Relaxed structures from a DFT study of interstitial O near the interface of amorphous HfO2 on amorphous SiO2

They can include metastable forms and reference structures, such as a clean host or a free molecule. Learned potentials proposed many of the starting structures, and made any amorphous part.

A periodic cell (Hf40O151Si35, charge +2), relaxed in r2SCAN:
226
Lattice="11 0 0 0 11 0 0 0 24.3671" pbc="T T T"
O 7.073 3.67 0.09
Hf 7.974 7.324 0.136
Si 8.037 2.361 0.191
Hf 3.376 10.736 0.23
O 0.897 8.565 0.526
O 1.251 3.45 0.561
Hf 4.32 7.538 0.871
O 7.058 1.264 0.977
O 9.343 2.77 1.118
Hf 10.563 4.662 1.156
O 6.207 8.043 1.206
Hf 10.577 10.008 1.167
O 9.005 8.663 1.412
O 8.677 5.853 1.522
Hf 7.235 10.094 1.514
O 1.502 10.901 1.674
O 3.998 0.943 1.831
O 3.51 9.346 1.785
O 0.722 1.145 1.882
O 9.038 0.111 1.965
Hf 2.586 2.492 2.024
O 0.621 5.878 2.304
O 4.274 3.497 2.517
O 3.427 6.739 2.474
Hf 5.706 1.93 2.742
O 0.12 9.026 2.942
O 5.793 10.801 2.912
O 7.378 3.035 3.014
Hf 9.121 1.891 3.139
O 0.13 1.108 3.178
O 9.796 4.121 3.242
Hf 1.574 7.6 3.231
O 1.409 3.42 3.338
Hf 7.911 5.012 3.287
O 7.523 9.157 3.324
Hf 9.295 8.267 3.508
Hf 3.639 10.491 3.482
O 6.023 5.597 3.667
O 2.633 1.206 3.838
Hf 4.076 5.233 3.772
O 8.127 0.606 4.341
Hf 0.37 4.976 4.353
O 8.367 6.672 4.41
O 2.706 8.816 4.393
O 10.92 7.086 4.458
O 2.188 5.986 4.591
O 5.42 1.711 4.654
Hf 6.61 10.116 4.876
Hf 1.201 1.969 5.046
O 10.019 2.279 5.098
O 4.619 10.22 5.186
O 3.883 3.89 5.285
O 9.318 9.099 5.348
O 7.658 4.445 5.485
O 6.119 8.194 5.453
O 4.482 6.306 5.583
O 0.34 0.168 5.741
O 1.299 3.875 5.796
Hf 6.57 6.245 5.819
Hf 9.229 0.289 6.066
O 10.194 5.283 6.061
Hf 4.096 8.412 6.149
Hf 9.884 7.284 6.296
Hf 4.491 2.239 6.371
O 2.474 1.654 6.633
Hf 9.115 3.585 6.609
Hf 2.765 5.159 6.611
O 7.303 10.64 6.68
O 8.413 1.796 7.124
O 8.077 6.867 7.103
O 0.525 8.039 7.135
O 2.803 9.755 7.335
Hf 0.843 10.078 7.319
O 3.153 7.039 7.432
O 4.919 0.58 7.521
O 5.969 2.909 7.592
O 9.801 10.334 7.776
O 3.471 3.696 7.916
O 5.095 8.754 7.872
O 0.011 3.058 7.961
O 1.289 5.491 8.025
O 5.893 5.795 8.014
Hf 6.795 0.991 8.236
Hf 1.846 2.257 8.538
O 8.8 4.25 8.483
O 0.89 0.498 8.74
Hf 1.706 7.401 8.821
Hf 7.834 6.07 8.986
Hf 4.062 10.359 8.956
Hf 5.142 4.023 9.25
Hf 10.837 4.625 9.228
O 9.848 6.517 9.186
Hf 4.927 7.385 9.337
O 3.363 1.287 9.489
O 0.462 8.957 9.546
O 8.455 1.167 9.639
O 3.212 8.503 9.646
O 6.119 10.46 9.577
O 6.954 7.629 9.796
Hf 10.075 10.852 9.763
O 3.826 5.792 9.887
O 5.993 2.224 10.038
O 1.398 3.525 10.249
O 6.88 4.67 10.196
O 1.093 6.267 10.498
Hf 7.986 2.947 10.59
O 9.078 9.284 10.64
O 9.859 3.728 10.884
Hf 10.437 7.702 10.875
O 4.01 3.646 10.995
Hf 7.07 9.368 11.013
O 10.818 0.918 11.186
O 5.136 8.333 11.272
O 3.918 10.587 11.25
Hf 4.204 1.672 11.405
Hf 2.619 5.071 11.462
O 8.992 6.641 11.828
Hf 0.281 2.636 11.921
O 7.381 10.93 12.129
Si 4.203 9.306 12.202
O 2.381 1.897 12.326
O 7.865 2.475 12.448
O 0.374 7.953 12.545
O 5.452 1.571 12.898
O 7.294 8.205 12.945
Si 7.023 1.209 13.044
O 1.097 4.37 12.951
O 3.533 5.924 12.974
O 2.958 8.697 13.023
Si 8.424 7.038 13.274
O 5.267 9.742 13.381
Si 1.884 1.445 13.847
O 0.358 1.939 13.792
O 2.032 10.876 13.991
O 7.745 5.833 14.095
Si 0.088 7.648 14.101
Si 6.21 8.668 14.135
O 9.718 4.183 14.22
O 9.478 7.783 14.261
Si 0.307 4.606 14.411
Si 4.367 6.042 14.353
O 5.407 7.308 14.394
Si 2.339 9.366 14.385
O 7.476 0.917 14.56
O 5.104 4.608 14.567
O 0.498 6.188 14.609
O 2.845 2.191 14.883
O 0.98 8.697 14.928
Si 8.448 4.752 15.093
O 7.106 9.377 15.276
O 3.426 9.305 15.577
O 7.271 3.793 15.691
O 3.511 6.294 15.723
Si 7.706 10.853 15.73
O 0.77 3.942 15.804
Si 5.655 3.907 15.932
O 9.251 10.922 16.238
O 4.997 2.456 16.256
Si 3.445 2.015 16.375
O 9.159 5.456 16.362
O 0.348 1.488 16.801
O 3.131 0.527 16.898
O 6.849 0.276 17.021
Si 0.951 2.991 17.096
Si 3.385 9.954 17.059
O 5.14 4.838 17.178
Si 4.261 6.215 17.169
Si 10.074 0.684 17.418
O 2.552 2.95 17.357
O 5.372 7.372 17.403
O 4.784 9.845 17.785
Si 8.973 5.717 17.937
O 2.382 9.092 17.992
O 9.214 1.808 18.247
O 7.675 6.573 18.196
Si 6.208 10.388 18.183
O 3.165 6.495 18.331
O 0.213 3.499 18.455
O 10.251 6.533 18.476
O 7.064 9.059 18.547
Si 6.49 7.542 18.559
O 10.496 10.596 18.551
O 8.752 4.339 18.746
Si 2.631 7.871 19.038
Si 9.745 3.119 19.051
O 6.061 0.316 19.476
O 1.259 7.539 19.762
Si 10.702 7.217 19.854
O 5.937 7.124 20.034
Si 9.994 10.209 20.038
O 3.658 8.367 20.216
O 9.924 8.607 20.177
O 8.547 10.829 20.382
Si 7.13 0.547 20.634
O 9.746 2.903 20.682
O 7.279 2.132 20.808
O 10.419 6.189 21.093
Si 4.768 7.548 21.062
O 0.041 10.848 21.124
Si 8.435 2.879 21.637
O 4.011 6.262 21.706
O 7.866 4.338 22.042
O 6.479 10.965 21.983
O 5.47 8.491 22.219
O 1.008 7.535 22.547
Si 0.473 0.307 22.588
O 0.943 1.876 22.625
Si 10.62 6.618 22.639
O 2.628 4.061 22.718
O 5.224 4.158 22.676
Si 3.909 5.102 22.839
Si 6.179 9.75 22.946
O 1.793 10.3 23.028
O 8.614 2.058 23.06
Si 6.706 4.588 23.15
O 9.399 7.505 23.178
Si 1.899 2.853 23.508
Si 1.666 8.63 23.49
O 6.727 6.126 23.577
O 10.728 5.386 23.704
O 3.254 8.57 23.792
O 7.483 9.362 23.841
O 10.467 10.923 23.771
O 5.232 10.388 24.135
O 2.912 1.792 24.253
O 3.91 5.845 24.277

A periodic cell (Hf40O151Si35, charge +2), relaxed in r2SCAN:
226
Lattice="11 0 0 0 11 0 0 0 24.3671" pbc="T T T"
Si 8.133 2.633 0.148
O 7.263 4.031 0.061
Hf 7.995 7.536 0.096
Hf 3.45 10.778 0.178
O 1.197 3.429 0.506
O 1.046 8.633 0.661
O 7.198 1.49 0.874
O 9.381 3.037 1.114
Hf 10.636 4.773 1.131
Hf 4.503 7.467 1.051
O 9.021 9.069 1.241
Hf 10.907 10.259 1.244
O 1.684 0.26 1.415
O 8.987 6.369 1.512
O 6.385 6.801 1.529
Hf 7.574 10.548 1.612
O 4.154 9.514 1.71
O 4.151 1.1 1.759
Hf 2.356 2.203 1.888
O 9.4 0.477 2.04
O 0.706 5.89 2.349
O 3.968 3.531 2.556
O 3.422 6.878 2.599
Hf 7.566 5.359 2.711
Hf 5.606 2.22 2.804
O 6.038 0.114 2.946
O 0.324 2.135 2.851
O 7.325 3.255 2.924
O 10.987 9.017 2.934
O 7.421 9.141 3.093
Hf 9.123 2.242 3.175
O 9.594 4.419 3.156
Hf 9.176 8.159 3.247
O 1.074 3.343 3.272
Hf 1.45 7.576 3.283
Hf 3.916 10.743 3.36
O 2.51 9.298 3.728
O 2.575 1.245 3.816
Hf 3.898 5.195 3.812
O 5.868 5.311 3.821
O 8.077 6.586 4.189
O 8.189 0.718 4.268
O 10.687 7.096 4.426
Hf 0.092 5.038 4.454
O 5.18 1.775 4.636
O 2.014 5.942 4.616
Hf 6.691 9.972 4.833
O 2.172 8.706 5.028
Hf 1.177 2.003 5.072
O 10.01 2.536 5.08
O 9.014 9.062 5.146
O 4.657 10.072 5.064
O 3.71 3.878 5.345
O 0.222 0.225 5.504
O 6.128 8.134 5.473
O 4.39 6.304 5.613
O 1.167 3.913 5.789
Hf 6.514 6.107 5.766
O 7.496 4.371 5.92
Hf 9.147 0.33 6.009
O 10.043 5.412 6.144
Hf 9.737 7.457 6.289
Hf 4.16 8.367 6.254
Hf 4.385 2.242 6.448
O 2.378 1.612 6.645
O 7.26 10.661 6.623
Hf 9.091 3.614 6.73
Hf 2.651 5.171 6.666
Hf 0.909 10.075 7.005
O 8.412 1.778 7.144
O 7.994 6.894 7.096
O 0.459 8.058 7.106
O 2.815 9.734 7.409
O 4.86 0.534 7.523
O 3.087 7.041 7.472
O 9.838 10.174 7.578
O 5.88 2.862 7.653
O 3.362 3.652 7.949
O 10.989 3.095 8.033
O 5.101 8.7 7.952
O 1.202 5.53 8.077
O 5.801 5.77 8.092
Hf 6.74 0.974 8.255
O 0.825 0.431 8.476
Hf 1.759 2.213 8.612
O 8.782 4.214 8.632
Hf 1.635 7.45 8.844
Hf 7.765 6.038 8.962
Hf 4.024 10.331 9.02
Hf 5.096 4.007 9.297
Hf 10.796 4.653 9.332
O 9.762 6.51 9.283
Hf 4.895 7.34 9.433
O 3.281 1.225 9.532
O 8.428 1.106 9.615
O 0.408 8.957 9.595
O 6.099 10.438 9.593
Hf 10.108 10.762 9.595
O 3.181 8.475 9.704
O 3.786 5.747 9.925
O 6.934 7.564 9.88
O 5.956 2.17 10.071
O 6.833 4.62 10.226
O 1.382 3.529 10.287
Hf 7.968 2.9 10.598
O 1.05 6.292 10.552
O 9.043 9.293 10.602
O 10.95 0.93 10.897
Hf 10.393 7.717 10.944
O 3.975 3.607 11.032
O 9.838 3.673 10.957
Hf 7.066 9.36 11.039
O 5.13 8.316 11.331
O 3.907 10.557 11.297
Hf 4.199 1.642 11.444
Hf 2.576 5.039 11.484
Hf 0.269 2.55 11.912
O 9.02 6.665 11.976
O 7.338 10.897 12.193
O 2.365 1.835 12.344
Si 4.193 9.285 12.26
O 7.857 2.416 12.465
O 0.306 8.14 12.6
O 5.429 1.567 12.948
O 1.072 4.298 12.931
O 3.518 5.897 12.972
O 7.294 8.238 13.029
Si 6.995 1.184 13.104
O 2.966 8.641 13.082
Si 8.427 7.089 13.399
O 5.236 9.748 13.441
O 0.312 1.802 13.752
Si 1.86 1.377 13.857
O 2.051 10.818 14.036
Si 0.07 7.714 14.136
O 9.695 4.155 14.207
O 7.749 5.875 14.206
Si 6.178 8.677 14.2
Si 4.356 6.024 14.344
Si 0.276 4.615 14.363
O 5.383 7.3 14.406
O 9.471 7.849 14.389
O 0.459 6.2 14.476
Si 2.38 9.319 14.455
O 7.405 0.902 14.642
O 5.112 4.598 14.552
O 2.8 2.162 14.884
O 1.035 8.643 15.027
Si 8.455 4.728 15.118
O 7.031 9.384 15.375
O 3.497 9.297 15.623
O 7.266 3.778 15.707
O 0.798 3.988 15.746
O 3.47 6.256 15.696
Si 7.667 10.849 15.826
Si 5.646 3.894 15.921
O 4.983 2.44 16.232
O 9.244 10.895 16.244
Si 3.429 2.001 16.367
O 9.23 5.375 16.38
O 0.356 1.538 16.683
O 3.123 0.52 16.914
Si 0.955 3.029 17.033
Si 4.207 6.181 17.146
Si 3.413 9.953 17.104
O 6.889 0.26 17.184
O 5.116 4.825 17.161
Si 10.134 0.696 17.347
O 2.549 2.966 17.332
O 5.272 7.38 17.402
Si 8.931 5.681 17.929
O 4.774 9.903 17.907
O 2.378 9.056 17.967
O 7.567 6.467 18.051
O 9.25 1.811 18.153
O 3.097 6.426 18.298
Si 6.236 10.328 18.317
O 0.202 3.53 18.389
O 10.152 6.543 18.514
Si 6.441 7.467 18.52
O 7.071 8.956 18.529
O 10.717 10.661 18.464
O 8.714 4.311 18.747
Si 9.746 3.109 18.986
Si 2.612 7.822 18.999
O 6.137 0.064 19.745
O 1.252 7.485 19.74
Si 10.685 7.246 19.847
Si 10.186 10.267 19.941
O 5.914 7.037 20.001
O 3.654 8.327 20.146
O 9.99 8.682 20.102
O 8.762 10.97 20.133
O 9.731 2.874 20.609
Si 7.35 0.383 20.74
O 7.279 1.968 20.985
Si 4.762 7.546 21.018
O 10.397 6.303 21.144
O 0.187 10.841 21.095
Si 8.441 2.901 21.586
O 3.993 6.319 21.748
O 7.814 4.364 21.855
O 5.449 8.559 22.099
O 7.231 10.545 22.122
Si 0.568 0.287 22.582
O 1.039 1.861 22.588
O 1.089 7.58 22.638
O 2.643 4.15 22.728
Si 10.649 6.762 22.668
O 5.278 4.305 22.76
Si 3.915 5.184 22.896
Si 6.044 9.814 22.9
Si 6.789 4.806 23.024
O 1.869 10.267 23.048
O 8.761 2.279 23.071
O 9.468 7.716 23.203
O 6.925 6.377 23.262
O 4.953 10.898 23.341
Si 1.947 2.889 23.466
Si 1.797 8.633 23.599
O 10.709 5.505 23.701
O 10.527 10.926 23.749
O 3.38 8.581 23.935
O 3.014 1.912 24.21
O 3.904 5.92 24.343
O 6.727 9.279 24.351

A periodic cell (Hf40O151Si35, charge +2), relaxed in r2SCAN:
226
Lattice="11 0 0 0 11 0 0 0 24.3671" pbc="T T T"
O 3.056 1.702 0.042
Hf 8.099 7.391 -0.002
Hf 3.639 10.698 0.326
O 7.514 1.097 0.371
O 1.219 3.211 0.574
O 0.943 8.431 0.825
O 9.4 2.86 1.111
Hf 10.588 4.619 1.069
O 8.928 5.886 1.123
Hf 4.579 7.296 1.077
O 5.216 9.508 1.294
O 6.499 6.778 1.446
O 9.007 8.839 1.429
Hf 10.804 10.118 1.368
Hf 7.505 10.416 1.502
O 1.725 10.93 1.756
O 4.008 0.802 2.146
Hf 2.257 2.042 2.056
O 9.342 0.322 2.172
O 4.262 9.156 2.348
O 0.557 5.72 2.407
Hf 7.565 5.229 2.537
O 3.272 6.683 2.46
O 3.759 3.393 2.623
O 6.363 0.448 2.809
O 7.191 3.126 2.76
O 0.21 1.967 2.973
Hf 5.443 2.162 3.071
O 9.436 4.346 3.141
O 0.03 9.025 3.136
Hf 9.015 2.156 3.197
Hf 1.344 7.417 3.24
O 0.939 3.207 3.331
O 7.46 9.373 3.355
O 5.776 5.287 3.587
Hf 9.131 8.311 3.574
Hf 3.057 10.407 3.582
Hf 3.813 5.157 3.76
O 7.981 6.628 3.96
O 2.39 1.223 4.086
O 2.49 8.668 4.416
O 8.251 0.803 4.518
Hf 10.951 4.909 4.485
O 10.613 6.987 4.531
O 1.954 5.893 4.604
Hf 6.403 10.423 4.764
O 5.463 1.705 4.942
O 4.381 10.334 5.015
O 9.969 2.808 5.075
Hf 0.986 2.017 5.306
O 5.953 8.372 5.306
O 3.766 3.876 5.352
Hf 6.492 6.318 5.439
O 4.391 6.36 5.478
O 9.185 8.989 5.478
O 1.193 3.938 5.821
O 7.289 4.473 5.796
O 0.118 0.245 5.905
Hf 4.059 8.47 6.125
Hf 9.03 0.046 6.218
O 9.951 5.295 6.241
Hf 4.348 2.311 6.551
Hf 2.666 5.206 6.616
Hf 9.809 7.29 6.576
Hf 8.785 3.6 6.665
O 7.08 10.635 6.652
O 2.333 1.706 6.794
O 7.832 6.901 6.969
O 0.555 8.073 7.145
O 8.375 1.717 7.188
O 2.729 9.855 7.335
O 3.11 7.079 7.399
Hf 0.767 10.086 7.487
O 4.833 0.61 7.554
O 5.888 2.936 7.73
O 5.02 8.791 7.873
O 9.682 10.201 7.939
O 10.955 3.077 8.047
O 3.381 3.753 7.986
O 1.212 5.519 8.019
O 5.677 5.821 8.226
Hf 6.697 1.047 8.301
O 8.675 4.262 8.596
Hf 1.746 2.301 8.695
O 0.747 0.548 8.869
Hf 7.657 6.104 8.877
O 9.73 6.657 8.898
Hf 1.717 7.384 8.856
Hf 3.992 10.401 8.99
Hf 10.723 4.678 9.215
Hf 5.043 4.101 9.333
Hf 4.863 7.441 9.352
O 0.482 8.954 9.52
O 3.308 1.32 9.556
O 6.065 10.502 9.59
O 8.361 1.276 9.702
O 3.16 8.589 9.656
O 6.919 7.689 9.771
O 3.575 5.947 9.918
Hf 9.929 10.998 9.861
O 5.913 2.276 10.14
O 1.312 3.595 10.313
O 6.785 4.754 10.275
O 0.894 6.262 10.47
Hf 7.907 3.073 10.658
O 9.031 9.348 10.655
Hf 10.378 7.756 10.797
O 9.797 3.807 10.928
Hf 7.02 9.399 11.025
O 3.934 3.73 11.056
O 10.725 0.971 11.314
O 5.097 8.369 11.284
O 3.923 10.646 11.303
Hf 4.196 1.728 11.467
Hf 2.526 5.134 11.5
O 8.952 6.657 11.726
Hf 0.205 2.712 11.988
O 7.353 10.969 12.132
Si 4.188 9.347 12.232
O 2.33 1.952 12.324
O 7.841 2.518 12.507
O 0.322 8.02 12.468
O 7.263 8.208 12.901
O 5.443 1.59 12.968
O 1.077 4.435 12.959
O 3.508 5.963 12.995
O 2.928 8.733 13.02
Si 7.022 1.229 13.088
Si 8.4 7.038 13.184
O 5.267 9.748 13.41
Si 1.877 1.496 13.852
O 0.357 2.01 13.85
O 7.737 5.817 13.991
Si 0.056 7.716 14.031
O 2.031 10.926 13.985
Si 6.225 8.667 14.138
O 9.748 4.235 14.236
O 9.443 7.79 14.174
Si 0.323 4.693 14.421
Si 4.372 6.053 14.355
O 5.427 7.309 14.411
Si 2.313 9.413 14.378
O 5.114 4.617 14.548
O 7.533 0.887 14.582
O 0.504 6.278 14.575
O 2.898 2.213 14.854
O 0.923 8.774 14.874
Si 8.451 4.814 15.058
O 7.163 9.351 15.257
O 3.413 9.317 15.552
O 7.306 3.83 15.664
O 3.534 6.298 15.733
Si 7.823 10.8 15.728
O 0.856 4.027 15.775
Si 5.691 3.914 15.903
O 5.074 2.442 16.213
O 9.402 10.814 16.165
Si 3.517 2.018 16.338
O 9.113 5.619 16.295
O 0.489 1.495 16.662
O 3.186 0.542 16.874
Si 1.049 3.006 17.009
Si 3.455 9.97 17.033
O 7.044 0.198 17.072
O 5.171 4.825 17.16
Si 4.279 6.192 17.177
Si 10.251 0.638 17.296
O 2.642 2.982 17.307
O 5.377 7.351 17.473
O 4.881 9.898 17.709
Si 8.977 5.72 17.899
O 9.31 1.768 18
O 2.474 9.091 17.966
Si 6.301 10.364 18.214
O 0.272 3.496 18.34
O 3.154 6.449 18.313
O 7.689 6.535 18.292
O 8.759 4.256 18.53
O 10.273 6.454 18.507
O 10.8 10.66 18.491
Si 6.488 7.488 18.644
O 7.06 9.001 18.652
Si 9.788 3.069 18.832
Si 2.67 7.854 18.997
O 6.2 0.301 19.515
O 1.29 7.574 19.718
Si 10.745 7.226 19.832
O 9.974 8.636 20.042
Si 10.223 10.227 19.952
O 5.928 7.021 20.1
O 8.822 10.986 20.095
O 3.696 8.317 20.173
O 9.788 2.805 20.431
Si 7.359 0.355 20.625
O 10.562 6.28 21.143
Si 4.709 7.44 21.073
O 7.369 1.864 21.162
O 0.192 10.692 21.202
Si 8.603 2.841 21.51
O 7.935 4.296 21.707
O 3.906 6.167 21.686
O 7.065 10.269 21.766
O 5.285 8.355 22.294
O 1.187 1.692 22.641
O 5.373 4.217 22.584
Si 0.624 0.156 22.677
Si 10.842 6.649 22.688
O 1.27 7.496 22.743
O 2.776 3.936 22.843
Si 4.003 5.037 22.846
Si 6.061 9.667 22.825
Si 6.898 4.65 22.896
O 9.172 2.342 22.953
O 7.043 6.215 23.194
O 9.672 7.611 23.237
O 1.902 10.154 23.24
O 5 10.777 23.337
Si 2.04 2.707 23.579
O 10.947 5.35 23.654
Si 1.789 8.55 23.815
O 10.592 10.87 23.882
O 7.015 9.207 24.104
O 7.321 3.743 24.221
Si 8.316 2.426 24.33
O 4.082 5.805 24.275
O 3.342 8.559 24.299

A periodic cell (Hf40O151Si35, charge +2), relaxed in r2SCAN:
226
Lattice="11 0 0 0 11 0 0 0 24.3671" pbc="T T T"
Hf 8.039 7.266 0.05
Si 8.177 2.327 0.154
Hf 3.507 10.694 0.267
O 1.235 3.295 0.543
O 0.822 8.485 0.622
O 7.408 1.033 0.854
Hf 4.669 7.32 0.937
O 9.345 2.945 1.128
Hf 10.645 4.676 1.129
Hf 10.517 10.094 1.119
O 8.962 5.949 1.289
O 8.742 8.997 1.292
O 1.541 0.086 1.469
O 6.501 6.667 1.584
Hf 6.841 10.162 1.583
O 4.842 9.451 1.679
O 4.094 0.967 1.873
Hf 2.42 2.193 1.982
O 2.365 9.991 1.989
O 9.768 0.508 2.243
O 0.659 5.923 2.345
O 3.468 6.833 2.423
O 3.948 3.497 2.603
Hf 7.652 5.276 2.791
O 0.413 2.17 2.913
O 7.317 3.158 2.872
O 10.962 9.065 2.89
Hf 5.571 2.213 3.021
Hf 1.499 7.721 3.112
O 5.901 0.177 3.199
Hf 9.166 2.134 3.193
O 9.637 4.345 3.235
O 1.191 3.383 3.335
O 7.321 9.207 3.258
Hf 9.14 8.356 3.452
Hf 3.799 10.516 3.491
Hf 3.915 5.264 3.811
O 2.611 1.144 3.904
O 5.9 5.311 3.857
O 8.176 6.659 4.142
O 2.828 8.8 4.294
O 8.163 0.71 4.363
Hf 0.141 5.178 4.392
O 10.779 7.251 4.459
O 2.058 6.071 4.553
O 5.412 2.065 4.892
Hf 6.657 10.14 4.988
Hf 1.185 2.053 5.133
O 10.012 2.42 5.17
O 3.614 3.926 5.323
O 9.055 9.167 5.283
O 4.662 10.304 5.275
O 6.067 8.216 5.454
O 4.391 6.328 5.605
O 0.279 0.252 5.684
O 1.109 4.013 5.771
Hf 6.502 6.195 5.79
O 7.548 4.486 5.893
Hf 9.177 0.465 6.091
O 10.069 5.502 6.108
Hf 4.081 8.454 6.146
Hf 9.809 7.491 6.346
Hf 4.382 2.393 6.551
Hf 2.619 5.262 6.633
O 2.359 1.744 6.734
Hf 9.131 3.704 6.718
O 7.29 10.765 6.761
O 8 6.999 7.072
O 0.483 8.193 7.138
O 8.38 1.922 7.201
O 2.775 9.844 7.343
Hf 0.835 10.227 7.305
O 3.063 7.138 7.422
O 4.877 0.678 7.564
O 5.882 3.013 7.74
O 9.783 10.388 7.75
O 5.058 8.825 7.897
O 10.992 3.199 8.05
O 3.373 3.817 7.967
O 1.188 5.619 8.064
O 5.821 5.891 8.063
Hf 6.749 1.109 8.308
O 8.795 4.351 8.61
O 0.815 0.607 8.747
Hf 1.78 2.364 8.667
Hf 1.647 7.528 8.838
Hf 7.776 6.161 8.942
Hf 4.035 10.428 8.975
O 9.784 6.656 9.214
Hf 5.095 4.138 9.343
Hf 10.777 4.76 9.337
Hf 4.903 7.459 9.357
O 3.322 1.357 9.529
O 0.424 9.071 9.581
O 6.09 10.545 9.613
O 8.409 1.27 9.692
O 3.176 8.579 9.665
O 6.938 7.701 9.828
Hf 10.024 10.935 9.758
O 3.781 5.871 9.911
O 5.952 2.306 10.147
O 6.837 4.769 10.24
O 1.346 3.628 10.326
O 1.032 6.373 10.53
Hf 7.936 3.044 10.68
O 9.032 9.38 10.661
Hf 10.398 7.816 10.92
O 3.947 3.709 11.045
O 9.814 3.812 10.982
Hf 7.033 9.443 11.055
O 10.794 1.007 11.163
O 5.114 8.389 11.282
O 3.899 10.646 11.276
Hf 4.186 1.731 11.453
Hf 2.566 5.149 11.47
O 9.018 6.716 11.905
Hf 0.23 2.694 11.99
Si 4.177 9.354 12.213
O 7.359 10.988 12.196
O 2.336 1.918 12.338
O 7.817 2.527 12.536
O 0.332 8.099 12.595
O 3.551 5.994 12.92
O 5.41 1.608 12.968
O 1.115 4.413 12.981
O 7.285 8.255 12.985
O 2.944 8.719 13.025
Si 6.982 1.249 13.13
Si 8.431 7.111 13.34
O 5.25 9.773 13.389
O 0.328 1.937 13.823
Si 1.856 1.448 13.854
O 2.012 10.88 14.002
O 7.773 5.882 14.145
Si 0.069 7.733 14.142
O 9.733 4.19 14.178
Si 6.178 8.697 14.161
Si 4.375 6.05 14.297
O 9.462 7.876 14.338
Si 0.306 4.662 14.42
O 5.401 7.319 14.401
Si 2.36 9.382 14.404
O 5.109 4.609 14.489
O 0.45 6.246 14.594
O 7.399 0.93 14.66
O 2.829 2.19 14.88
O 1.022 8.709 14.996
Si 8.462 4.734 15.071
O 7.04 9.393 15.332
O 3.505 9.336 15.546
O 7.259 3.785 15.637
O 3.446 6.253 15.619
O 0.793 3.988 15.795
Si 7.69 10.842 15.804
Si 5.64 3.89 15.856
O 5.005 2.431 16.198
O 9.276 10.859 16.19
Si 3.45 2 16.361
O 9.215 5.333 16.369
O 0.39 1.488 16.699
O 3.145 0.515 16.896
Si 3.426 9.943 17.048
Si 0.964 2.991 17.054
O 5.077 4.806 17.091
Si 4.151 6.144 17.077
O 6.936 0.202 17.187
Si 10.155 0.629 17.326
O 2.562 2.946 17.341
O 5.198 7.349 17.374
Si 8.868 5.591 17.918
O 2.371 9.026 17.864
O 4.783 9.874 17.857
O 7.471 6.332 17.982
O 9.249 1.731 18.118
O 2.999 6.358 18.188
Si 6.255 10.248 18.283
O 0.191 3.464 18.408
O 10.697 10.569 18.445
O 10.036 6.487 18.545
Si 6.392 7.378 18.466
O 7.059 8.851 18.48
O 8.69 4.213 18.734
Si 2.542 7.769 18.876
Si 9.73 3.016 18.974
O 1.18 7.47 19.617
O 6.173 10.96 19.722
Si 10.64 7.178 19.849
O 5.867 6.934 19.944
Si 10.214 10.183 19.942
O 3.594 8.215 20.026
O 9.95 8.61 20.14
O 8.811 10.908 20.198
O 9.721 2.699 20.577
Si 7.355 0.189 20.775
Si 4.64 7.369 20.899
O 0.289 10.725 21.051
O 7.269 1.743 21.164
O 10.468 6.22 21.151
Si 8.497 2.679 21.631
O 3.88 6.108 21.569
O 7.881 4.149 21.863
O 7.177 10.182 22.038
O 5.206 8.354 22.059
Si 0.621 0.181 22.55
O 1.093 1.747 22.585
O 5.274 4.134 22.561
O 1.188 7.504 22.62
O 2.662 3.996 22.746
Si 10.765 6.649 22.678
Si 3.939 5.027 22.771
Si 5.958 9.528 22.828
Si 6.782 4.497 22.995
O 8.914 2.079 23.095
O 1.893 10.18 23.12
O 9.559 7.575 23.235
O 6.959 6.062 23.311
O 5.021 10.698 23.417
Si 1.971 2.756 23.505
O 10.504 10.851 23.649
O 10.885 5.384 23.69
Si 1.753 8.555 23.683
O 4.064 5.823 24.18
O 3.308 8.523 24.173
O 6.565 8.82 24.215
O 3.016 1.763 24.276
O 7.098 3.554 24.32
